Relaxed structures from a DFT study of these cases:
- an O vacancy near the interface of amorphous Al2O3 on amorphous InGaZnO4
- an O vacancy with added S near the interface of amorphous Al2O3 on amorphous InGaZnO4

They can include metastable forms and reference structures, such as a clean host or a free molecule. Learned potentials proposed many of the starting structures, and made any amorphous part.

A periodic cell (Al52Ga20In20O157SZn20), relaxed in HSE06:
270
Lattice="11 0 0 0 11 0 0 0 25.6374" pbc="T T T"
O 7.574 9.45 0.222
O 0.257 9.894 0.233
Ga 8.289 3.726 0.303
In 2.565 3.925 0.488
O 5.679 7.178 0.633
Zn 6.928 0.219 0.663
Zn 3.549 0.525 0.674
Ga 5.673 5.291 1.042
In 9.401 9.054 1.048
O 8.967 5.3 1.068
In 3.552 7.486 1.069
O 1.373 7.693 1.126
O 5.836 3.206 1.169
In 10.94 6.112 1.151
O 3.825 5.365 1.287
O 3.058 2.19 1.633
O 9.065 2.647 1.607
Zn 10.971 2.866 1.625
O 3.327 9.802 1.589
O 0.383 0.939 1.731
Zn 1.454 9.629 1.824
O 0.898 4.453 2.177
O 5.816 0.266 2.323
O 9.651 7.507 2.511
O 8.783 10.553 2.46
Ga 5.785 2.083 2.556
O 6.358 5.538 2.825
Zn 8.429 5.774 2.916
Ga 10.351 0.26 3.074
O 4.253 7.671 3.05
Ga 2.821 1.985 3.425
Zn 8.835 2.812 3.509
O 0.388 9.694 3.481
In 4.233 9.839 3.477
O 1.064 6.675 3.724
O 7.128 2.047 3.829
O 4.576 2.624 3.872
Zn 4.937 4.64 3.905
Ga 10.75 7.937 3.94
Ga 1.3 4.826 3.972
O 2.888 0.324 4.145
In 7.356 10.884 4.113
O 9.321 4.511 4.213
In 6.009 7.301 4.196
O 1.583 2.948 4.326
Zn 2.901 7.044 4.298
O 6.011 9.353 4.376
O 10.072 1.403 4.481
O 3.163 5.091 4.547
O 7.872 6.845 4.943
Zn 1.583 10.148 5.028
O 2.936 8.8 5.102
Ga 5.716 2.373 5.477
O 6.131 4.201 5.456
O 8.722 10.013 5.458
Zn 0.135 2.85 5.666
O 10.599 8.064 5.73
O 6.582 0.844 5.947
O 0.82 4.844 5.899
In 8.276 4.964 5.901
O 4.925 6.801 5.939
In 2.754 3.973 6.371
In 9.76 0.439 6.474
In 8.614 8.168 6.508
O 4.176 2.303 6.591
Zn 0.262 6.501 6.713
O 0.796 10.678 6.72
In 3.852 8.25 6.896
Zn 2.794 0.893 7.098
O 9.798 2.472 7.067
Zn 5.56 5.275 7.088
O 1.521 2.437 7.159
O 9.352 6.267 7.331
O 4.146 10.341 7.272
O 7.497 4.233 7.645
O 1.718 7.657 7.605
O 7.024 8.735 7.732
In 6.37 10.744 7.658
Ga 0.833 9.276 7.93
O 3.954 4.463 7.989
O 8.435 0.336 8.147
In 8.087 2.449 8.491
Ga 4.431 2.673 8.568
O 6.077 1.807 8.699
O 10.144 9.058 8.655
In 0.226 2.93 8.774
O 5.958 5.988 8.826
Zn 8.445 5.429 8.922
O 4.196 8.246 8.982
O 3.363 1.113 9.118
Ga 3.911 10.158 9.167
O 2.004 9.736 9.353
In 6.292 7.921 9.546
O 10.99 1.049 9.623
O 9.399 3.727 9.619
Zn 2.27 7.569 9.581
O 5.719 10.255 9.748
O 1.639 3.879 9.918
Ga 4.7 5.346 10.044
In 9.387 10.862 9.973
O 8.335 7.016 10.133
Ga 9.965 7.884 10.114
Zn 1.719 0.485 10.176
O 4.489 3.492 10.333
O 0.475 6.926 10.352
Zn 6.152 1.068 10.566
O 8.097 1.411 10.616
O 3.238 6.378 10.746
Ga 2.854 3.071 11.142
O 5.74 6.412 11.285
O 9.752 9.329 11.32
In 1.085 5.306 11.479
O 2.197 1.455 11.735
In 9.175 2.825 11.676
Zn 7.631 6.317 11.947
O 3.288 9.29 11.904
Ga 4.286 7.535 11.958
O 10.975 3.602 12.162
O 5.29 1.136 12.256
O 5.794 8.651 12.261
O 8.424 4.646 12.45
O 2.588 4.254 12.482
Zn 4.914 10.329 12.581
O 10.129 1.164 12.887
Ga 0.965 1.373 13.097
Ga 9.758 8.944 13.13
O 8.279 7.783 13.241
Ga 2.173 9.191 13.337
S 5.67 4.219 13.4
O 0.529 8.28 13.46
O 0.511 5.629 13.61
O 3.471 7.127 13.55
Ga 5.937 2.049 13.685
Zn 3.663 5.151 13.688
O 7.78 2.321 13.903
Al 0.044 3.99 13.886
Ga 6.699 8.52 13.876
O 1.522 10.832 13.963
Al 7.99 4.166 14.085
O 6.334 10.281 14.224
O 1.048 2.655 14.396
O 9.494 9.956 14.62
Al 0.594 6.959 14.673
In 9.306 1.094 14.853
O 9.584 3.874 14.903
O 3.048 9.189 15.046
O 7.56 5.592 15.111
O 5.76 7.609 15.297
O 5.348 1.522 15.403
Al 3.644 7.511 15.392
O 4.102 5.748 15.629
O 1.946 6.752 15.727
O 10.193 7.266 15.669
Al 1.962 10.463 15.702
Al 6.223 0.012 15.789
Al 5.861 5.701 15.794
O 3.07 3.463 15.906
Al 9.831 9.009 16.09
Al 1.407 2.562 16.16
Al 8.643 6.535 16.183
O 7.876 0.354 16.308
O 2.274 1.041 16.331
Al 2.458 5.093 16.28
Al 4.598 2.795 16.449
O 8.19 8.297 16.426
O 0.469 9.698 16.406
O 10.564 1.9 16.485
O 0.726 4.296 16.477
Al 9.894 3.606 16.742
O 5.816 4.089 16.708
O 5.528 9.789 16.849
Al 6.502 8.235 16.969
O 8.123 2.838 17.287
O 8.971 5.157 17.269
O 3.929 7.732 17.346
O 6.705 6.387 17.382
Al 7.308 4.348 17.625
O 2.726 10.184 17.676
Al 7.939 1.2 17.85
Al 4.197 9.357 17.905
O 4.317 1.959 17.959
O 2.58 5.272 18.014
Al 0.976 9.598 18.115
Al 2.651 1.072 18.179
O 1.56 2.557 18.154
Al 2.759 6.939 18.437
O 10.318 3.502 18.59
Al 1.115 4.337 18.583
O 1.376 7.977 18.619
O 10.187 9.102 18.587
O 6.506 0.556 18.678
Al 10.916 1.803 18.739
O 9.352 0.833 18.821
O 6.708 8.491 18.75
O 0.879 0.199 18.888
O 0.096 5.776 18.912
Al 9.455 5.061 19.248
Al 7.197 6.783 19.181
O 7.446 4.753 19.349
Al 10.685 7.451 19.315
O 8.928 6.851 19.376
Al 5.131 1.515 19.499
O 4.551 9.366 19.677
Al 9.491 10.306 19.687
Al 6.384 9.974 19.826
O 3.374 0.873 19.898
O 3.473 6.788 20.033
O 1.834 4.278 20.362
O 5.95 6.396 20.39
O 0.452 1.897 20.521
O 5.989 2.809 20.475
O 8 10.166 20.526
Al 0.965 0.185 20.773
Al 6.151 4.627 20.803
Al 4.861 7.776 20.801
O 5.591 0.361 20.911
O 2.065 9.761 20.883
O 9.761 4.718 20.972
O 0.11 7.473 21.037
Al 3.753 10.466 20.983
Al 2.938 5.474 21.076
O 10.437 10.356 21.125
Al 1.301 3.027 21.485
O 6.21 8.796 21.491
O 4.365 4.562 21.644
Al 6.603 1.671 21.828
Al 0.066 5.774 21.831
Al 1.667 8.17 21.8
O 3.621 8.297 22.044
O 1.836 6.292 22.187
Al 7.604 9.625 22.158
O 8.262 2.343 22.255
O 7.182 4.848 22.317
Al 8.868 4.199 22.411
O 2.68 2.451 22.509
O 0.994 0.437 22.582
O 0.442 3.987 22.654
O 3.869 10.955 22.775
Al 4.137 3.354 22.917
Al 10.604 10.222 22.908
O 7.012 0.112 23.033
O 9.056 9.065 23.015
O 5.604 2.386 23.135
O 9.788 5.927 23.111
Al 2.462 0.856 23.328
O 0.758 8.838 23.296
O 5.031 6.463 23.588
Al 6.57 5.757 23.713
Al 4.144 7.926 23.658
Al 5.358 10.843 23.736
Al 9.276 7.447 23.771
Al 8.686 1.704 23.867
O 9.978 0.518 24.198
O 9.306 3.529 24.206
O 7.577 7.153 24.197
Al 0.087 3.921 24.337
O 5.361 9.139 24.259
O 4.051 3.463 24.682
O 2.824 8.041 24.781
O 2.137 0.527 24.982
Al 5.705 2.636 25.022
Al 1.033 8.376 25.023
O 6.674 4.601 25.096
O 5.196 0.807 25.229
O 7.495 1.953 25.178
O 0.995 5.118 25.225
O 10.259 7.645 25.236
Al 6.549 8.21 25.192
O 0.566 2.557 25.339
Al 0.426 0.728 25.5

A periodic cell (Al52Ga20In20O157SZn20), relaxed in HSE06:
270
Lattice="11 0 0 0 11 0 0 0 25.6374" pbc="T T T"
O 7.575 9.452 0.221
O 0.256 9.895 0.235
Ga 8.287 3.73 0.307
In 2.565 3.926 0.492
O 5.679 7.18 0.635
Zn 6.93 0.222 0.662
Zn 3.552 0.522 0.674
Ga 5.672 5.293 1.048
O 8.966 5.302 1.074
In 3.551 7.487 1.069
O 1.371 7.693 1.126
In 9.401 9.053 1.052
O 5.839 3.207 1.171
In 10.939 6.114 1.158
O 3.824 5.367 1.286
O 3.06 2.189 1.631
O 9.062 2.648 1.609
Zn 10.968 2.865 1.627
O 3.329 9.794 1.583
O 0.384 0.939 1.733
Zn 1.454 9.627 1.827
O 0.897 4.449 2.18
O 5.813 0.264 2.317
O 9.651 7.507 2.516
O 8.784 10.553 2.461
Ga 5.785 2.08 2.556
O 6.356 5.536 2.831
Zn 8.427 5.774 2.924
Ga 10.352 0.258 3.076
O 4.251 7.667 3.053
Ga 2.822 1.98 3.421
Zn 8.831 2.809 3.512
O 0.387 9.692 3.483
In 4.236 9.834 3.472
O 1.061 6.673 3.726
O 7.127 2.038 3.83
O 4.576 2.619 3.872
Zn 4.938 4.635 3.914
Ga 10.748 7.936 3.948
Ga 1.3 4.822 3.974
O 2.885 0.314 4.125
In 7.358 10.878 4.115
O 9.313 4.506 4.218
In 6.005 7.297 4.206
O 1.59 2.941 4.332
Zn 2.898 7.043 4.302
O 6.012 9.349 4.372
O 10.07 1.401 4.481
O 3.161 5.089 4.546
O 7.871 6.84 4.95
Zn 1.588 10.149 5.027
O 2.938 8.798 5.108
Ga 5.712 2.358 5.479
O 6.127 4.187 5.465
O 8.724 10.001 5.457
Zn 0.129 2.843 5.667
O 10.6 8.057 5.739
O 6.584 0.832 5.949
O 0.814 4.83 5.895
In 8.266 4.958 5.907
O 4.926 6.795 5.949
In 2.751 3.949 6.359
In 9.755 0.432 6.475
In 8.615 8.162 6.521
O 4.168 2.271 6.586
Zn 0.261 6.484 6.716
O 0.79 10.668 6.715
In 3.843 8.24 6.906
Zn 2.782 0.872 7.127
O 9.792 2.463 7.068
Zn 5.552 5.267 7.103
O 1.514 2.422 7.162
O 9.352 6.257 7.335
O 4.146 10.328 7.298
O 1.715 7.637 7.602
O 7.489 4.235 7.657
O 7.015 8.722 7.736
In 6.359 10.73 7.661
Ga 0.817 9.25 7.909
O 3.947 4.439 7.971
O 8.43 0.325 8.148
In 8.087 2.443 8.485
Ga 4.432 2.658 8.554
O 10.131 9.039 8.647
O 6.078 1.787 8.689
In 0.234 2.926 8.78
O 5.934 5.973 8.849
Zn 8.453 5.423 8.929
O 4.185 8.229 8.991
O 3.359 1.102 9.136
Ga 3.904 10.137 9.201
O 1.984 9.723 9.328
O 10.987 1.05 9.64
O 9.403 3.724 9.608
Zn 2.263 7.584 9.596
In 6.274 7.908 9.55
O 5.721 10.234 9.769
O 1.645 3.884 9.919
In 9.382 10.858 9.971
Ga 4.694 5.324 10.078
O 8.325 7.007 10.142
Ga 9.961 7.876 10.119
Zn 1.705 0.442 10.193
O 4.495 3.468 10.316
O 0.476 6.933 10.372
Zn 6.162 1.069 10.557
O 8.106 1.42 10.618
O 3.213 6.356 10.756
Ga 2.85 3.037 11.104
O 5.716 6.395 11.315
O 9.734 9.325 11.317
In 1.172 5.341 11.511
O 2.195 1.438 11.73
In 9.204 2.843 11.653
O 3.286 9.323 11.815
Zn 7.622 6.32 11.958
Ga 4.252 7.476 12.008
O 10.977 3.667 12.15
O 5.314 1.111 12.253
O 5.752 8.61 12.32
O 2.659 4.226 12.455
O 8.392 4.631 12.453
Zn 4.894 10.309 12.502
O 10.149 1.189 12.889
Ga 0.986 1.33 13.106
Ga 9.774 8.93 13.127
O 8.28 7.78 13.249
S 5.677 4.167 13.339
Ga 2.263 9.1 13.34
O 3.271 7.319 13.546
O 0.529 8.282 13.455
Ga 5.989 2 13.68
O 0.616 5.607 13.657
O 7.812 2.305 13.938
Al 0.047 3.994 13.876
Ga 6.709 8.538 13.892
O 1.549 10.788 13.942
Zn 3.592 4.441 14.019
Al 7.985 4.149 14.094
O 6.389 10.306 14.226
O 1.073 2.66 14.377
O 9.498 9.95 14.615
Al 0.628 6.978 14.668
In 9.311 1.068 14.847
O 9.594 3.916 14.903
O 7.534 5.582 15.108
O 3.1 9.246 15.114
O 5.754 7.614 15.301
O 5.366 1.523 15.413
Al 3.614 7.531 15.367
O 4.071 5.762 15.544
O 10.2 7.269 15.641
Al 1.963 10.478 15.683
Al 6.243 0.008 15.798
O 3.1 3.5 15.825
Al 5.834 5.738 15.789
O 1.926 6.811 15.805
Al 8.655 6.533 16.139
Al 9.838 9.007 16.084
Al 1.367 2.556 16.156
O 7.894 0.356 16.328
O 2.277 1.062 16.321
Al 2.419 5.144 16.294
O 8.193 8.284 16.417
O 0.469 9.717 16.406
O 10.557 1.92 16.462
Al 4.621 2.79 16.455
O 0.745 4.3 16.47
Al 9.875 3.62 16.737
O 5.792 4.115 16.696
O 5.543 9.792 16.857
Al 6.504 8.233 16.975
O 8.108 2.867 17.277
O 8.971 5.179 17.259
O 6.684 6.385 17.39
O 3.946 7.723 17.352
Al 7.295 4.389 17.611
O 2.728 10.21 17.701
Al 7.937 1.226 17.853
Al 4.192 9.36 17.889
O 4.301 1.989 17.963
O 2.596 5.269 18.019
O 1.558 2.568 18.143
Al 0.98 9.611 18.114
Al 2.645 1.077 18.183
Al 2.761 6.949 18.436
O 10.317 3.514 18.58
Al 1.12 4.344 18.596
O 1.38 7.99 18.623
O 10.188 9.114 18.587
O 6.498 0.582 18.672
O 9.35 0.858 18.825
Al 10.914 1.818 18.758
O 6.723 8.499 18.752
O 0.871 0.215 18.89
O 0.101 5.785 18.904
Al 9.454 5.073 19.247
Al 7.201 6.793 19.186
O 7.449 4.765 19.344
Al 10.689 7.462 19.315
O 8.934 6.859 19.383
Al 5.127 1.532 19.503
O 4.553 9.375 19.668
Al 9.491 10.321 19.683
Al 6.382 9.984 19.819
O 3.371 0.891 19.9
O 3.471 6.794 20.034
O 1.836 4.285 20.365
O 5.951 6.405 20.392
O 0.455 1.911 20.525
O 5.991 2.821 20.476
O 7.997 10.184 20.52
Al 0.966 0.194 20.776
Al 6.152 4.637 20.805
Al 4.86 7.787 20.797
O 5.589 0.371 20.906
O 2.068 9.772 20.881
O 9.768 4.721 20.969
O 0.115 7.48 21.036
Al 3.757 10.478 20.977
Al 2.941 5.484 21.081
O 10.435 10.369 21.124
Al 1.305 3.036 21.495
O 6.209 8.807 21.485
O 4.365 4.569 21.646
Al 6.604 1.678 21.83
Al 0.067 5.784 21.834
Al 1.67 8.179 21.801
O 3.622 8.301 22.044
O 1.836 6.298 22.191
Al 7.604 9.635 22.151
O 8.265 2.35 22.255
O 7.185 4.856 22.317
Al 8.872 4.208 22.411
O 2.682 2.458 22.514
O 0.995 0.447 22.582
O 0.441 3.996 22.659
O 3.871 10.962 22.772
Al 4.14 3.363 22.921
Al 10.602 10.229 22.908
O 7.009 0.118 23.029
O 9.055 9.072 23.009
O 5.607 2.396 23.135
O 9.783 5.935 23.106
Al 2.464 0.86 23.33
O 0.758 8.846 23.296
O 5.03 6.464 23.588
Al 6.57 5.76 23.715
Al 4.143 7.927 23.658
Al 5.358 10.844 23.735
Al 9.273 7.455 23.771
Al 8.689 1.712 23.868
O 9.979 0.522 24.198
O 9.306 3.535 24.208
O 7.575 7.157 24.198
Al 0.088 3.923 24.343
O 5.36 9.141 24.258
O 4.052 3.468 24.685
O 2.821 8.04 24.779
O 2.138 0.527 24.983
Al 5.706 2.639 25.024
Al 1.031 8.378 25.023
O 6.674 4.604 25.099
O 5.196 0.81 25.225
O 7.496 1.956 25.177
O 0.993 5.119 25.231
O 10.257 7.647 25.235
Al 6.548 8.213 25.194
O 0.566 2.557 25.341
Al 0.428 0.728 25.503

A periodic cell (Al52Ga20In20O158Zn20), relaxed in r2SCAN:
270
Lattice="11 0 0 0 11 0 0 0 25.6374" pbc="T T T"
O 7.579 9.518 0.211
O 0.282 9.941 0.239
Ga 8.301 3.776 0.321
In 2.576 3.968 0.515
O 5.688 7.215 0.618
Zn 6.959 0.291 0.697
Zn 3.564 0.551 0.695
Ga 5.7 5.327 1.05
In 9.413 9.107 1.047
O 8.975 5.347 1.094
In 3.572 7.539 1.087
O 1.393 7.741 1.128
O 5.846 3.257 1.162
In 10.957 6.163 1.169
O 3.848 5.405 1.331
O 9.111 2.666 1.579
O 3.329 9.844 1.626
O 3.125 2.215 1.666
Zn 0.008 2.918 1.666
O 0.439 0.989 1.752
Zn 1.455 9.646 1.855
O 0.966 4.504 2.156
O 5.797 0.326 2.33
O 8.796 10.633 2.434
O 9.66 7.566 2.514
Ga 5.729 2.155 2.567
O 6.402 5.578 2.815
Zn 8.477 5.817 2.968
Ga 10.375 0.317 3.075
O 4.301 7.721 3.076
Ga 2.81 2.031 3.458
Zn 8.845 2.883 3.477
O 0.388 9.736 3.51
In 4.266 9.903 3.52
O 1.043 6.725 3.705
O 7.134 2.148 3.774
O 4.552 2.725 3.924
Zn 4.93 4.766 3.898
Ga 1.31 4.881 3.984
Ga 10.717 7.976 3.985
In 7.381 10.986 4.082
O 9.436 4.526 4.227
Zn 2.875 7.125 4.248
In 6.126 7.372 4.167
O 2.93 0.401 4.266
O 1.539 3.005 4.293
O 6.058 9.429 4.423
O 10.058 1.447 4.485
O 3.176 5.199 4.612
O 8.016 6.861 4.903
Zn 1.598 10.164 5.035
O 2.964 8.825 5.139
O 6.204 4.307 5.403
Ga 5.717 2.523 5.473
O 8.642 10.073 5.542
Zn 0.108 2.954 5.63
O 10.64 8.139 5.792
O 6.517 0.961 5.873
O 0.801 4.917 5.912
In 8.359 4.948 5.949
O 5.235 6.935 6.015
In 9.804 0.516 6.467
In 2.736 4.186 6.522
In 8.63 8.186 6.556
O 4.231 2.585 6.771
Zn 0.231 6.531 6.781
O 0.884 10.745 6.76
In 3.881 8.176 6.915
O 9.704 2.665 7.01
Zn 2.673 0.901 7.069
Zn 5.685 5.366 7.071
O 1.528 2.542 7.162
O 4.245 10.324 7.333
O 9.327 6.265 7.416
In 6.431 10.699 7.447
O 1.73 7.631 7.627
O 7.306 4.356 7.727
O 3.88 5.282 7.877
O 7.074 8.772 7.879
Ga 0.857 9.267 7.906
O 8.437 0.413 8.091
In 8.018 2.509 8.484
Ga 4.461 2.345 8.614
O 6.095 1.557 8.726
In 0.124 3.047 8.715
O 10.167 9.081 8.656
O 4.228 8.189 9.01
O 3.276 0.988 9.091
Zn 8.299 5.508 9.056
Ga 3.911 10.091 9.213
O 1.996 9.668 9.407
O 10.941 1.133 9.534
O 6.132 5.976 9.573
Zn 2.285 7.521 9.578
O 9.299 3.798 9.66
Ga 4.432 5.314 9.65
In 6.337 8.059 9.716
O 1.513 4.003 9.911
In 9.374 10.876 9.919
Zn 1.602 0.44 10.107
O 4.291 3.476 10.075
O 8.434 7.147 10.23
Ga 10.079 7.979 10.177
O 5.521 10.12 10.287
O 0.56 6.972 10.453
Zn 6.238 0.963 10.614
O 8.089 1.426 10.611
O 3.368 6.343 10.771
Ga 2.712 3.088 11.057
O 9.936 9.447 11.368
O 2.093 1.457 11.646
In 0.874 5.271 11.576
In 9.106 2.86 11.693
Zn 7.939 6.496 12.014
Ga 4.149 7.468 11.995
O 3.395 9.217 11.97
O 5.988 7.694 12.103
O 5.133 1.257 12.152
O 10.894 3.567 12.332
O 2.525 4.262 12.426
O 8.327 4.717 12.408
Zn 4.901 10.374 12.352
O 10.034 1.086 12.866
Ga 0.881 1.333 13.024
Ga 9.851 9.162 13.196
O 8.398 7.957 13.276
O 5.094 3.86 13.444
Ga 2.195 9.151 13.365
O 0.543 8.297 13.523
Ga 5.801 2.128 13.569
O 3.37 7.061 13.573
O 7.596 2.45 13.722
Zn 3.54 5.047 13.739
O 0.385 5.64 13.69
Ga 6.678 8.358 13.783
O 1.567 10.823 13.899
O 6.104 4.774 13.957
O 6.154 10.128 13.953
Al 0.067 3.971 14.115
Al 7.93 4.254 14.054
O 1.023 2.518 14.383
Al 0.563 6.985 14.743
In 9.254 1.207 14.83
O 9.557 10.059 14.755
O 9.463 3.659 14.902
O 7.731 5.719 15.093
O 3.095 9.181 15.05
O 5.753 7.569 15.246
O 5.252 1.49 15.258
Al 3.644 7.482 15.407
O 4.108 5.702 15.576
Al 5.91 5.66 15.632
Al 2.002 10.48 15.648
Al 6.122 10.949 15.555
O 1.952 6.758 15.758
O 10.246 7.32 15.834
O 3.064 3.452 15.853
O 7.721 0.444 16.142
Al 1.421 2.529 16.129
O 0.665 4.283 16.134
Al 2.425 5.074 16.242
Al 9.874 9.069 16.234
O 2.323 1.034 16.319
Al 8.676 6.602 16.279
Al 4.601 2.773 16.389
O 8.184 8.363 16.433
O 0.567 9.709 16.392
O 10.588 1.882 16.566
O 5.859 4.051 16.594
Al 9.855 3.579 16.75
O 5.523 9.772 16.727
Al 6.498 8.223 16.918
O 8.118 2.827 17.31
O 8.988 5.138 17.268
O 6.735 6.373 17.337
O 3.953 7.709 17.335
Al 7.293 4.356 17.601
O 2.797 10.203 17.708
Al 7.869 1.159 17.768
O 4.352 1.981 17.925
Al 4.253 9.347 17.887
O 2.517 5.241 17.977
O 1.585 2.607 18.09
Al 1.066 9.618 18.091
Al 2.683 1.091 18.163
Al 2.758 6.916 18.413
O 10.187 9.122 18.468
O 6.479 0.511 18.648
Al 10.895 1.783 18.621
O 10.357 3.521 18.564
O 1.391 7.982 18.6
O 9.317 0.791 18.717
Al 1.145 4.309 18.729
O 6.662 8.494 18.704
O 0.897 0.224 18.837
O 0.12 5.773 18.921
Al 7.184 6.79 19.148
Al 9.453 5.071 19.22
O 7.446 4.771 19.327
O 8.933 6.881 19.289
Al 10.702 7.463 19.267
Al 5.149 1.531 19.485
Al 9.485 10.298 19.635
O 4.551 9.372 19.672
Al 6.379 9.971 19.819
O 3.381 0.922 19.887
O 3.468 6.767 20.012
O 0.447 1.931 20.447
O 1.865 4.26 20.408
O 5.948 6.407 20.368
O 6.014 2.819 20.458
O 8.007 10.142 20.497
Al 0.968 0.224 20.725
Al 6.16 4.64 20.8
Al 4.853 7.781 20.795
O 2.069 9.796 20.847
O 5.596 0.373 20.894
O 9.753 4.757 20.948
O 0.1 7.519 21
Al 3.761 10.501 20.967
Al 2.948 5.49 21.109
O 10.447 10.378 21.07
Al 1.273 3 21.516
O 6.212 8.796 21.477
O 4.381 4.574 21.642
Al 6.617 1.683 21.834
Al 0.046 5.82 21.818
Al 1.663 8.211 21.785
O 3.608 8.303 22.029
Al 7.603 9.636 22.148
O 1.811 6.317 22.176
O 8.28 2.366 22.26
O 7.195 4.875 22.305
Al 8.885 4.225 22.411
O 0.997 0.503 22.534
O 2.681 2.48 22.523
O 0.396 3.991 22.648
O 3.872 10.972 22.763
Al 4.142 3.381 22.929
Al 10.607 10.271 22.878
O 7.002 0.125 23.01
O 9.072 9.106 22.996
O 5.611 2.413 23.129
O 9.777 5.972 23.092
Al 2.467 0.875 23.324
O 0.775 8.897 23.277
O 5.028 6.477 23.544
Al 4.149 7.947 23.649
Al 6.579 5.793 23.702
Al 5.358 10.868 23.747
Al 9.278 7.49 23.773
Al 8.717 1.755 23.887
O 10.007 0.559 24.189
O 9.316 3.57 24.22
O 7.576 7.203 24.185
O 5.364 9.161 24.246
Al 0.103 3.958 24.354
O 4.062 3.507 24.69
O 2.833 8.078 24.773
O 2.157 0.55 24.98
Al 5.714 2.669 25.027
Al 1.048 8.424 25.017
O 6.696 4.639 25.082
O 5.196 0.842 25.23
O 7.501 1.98 25.179
O 1.005 5.183 25.204
O 10.276 7.69 25.223
Al 6.562 8.264 25.199
O 0.603 2.599 25.353
Al 0.454 0.769 25.521
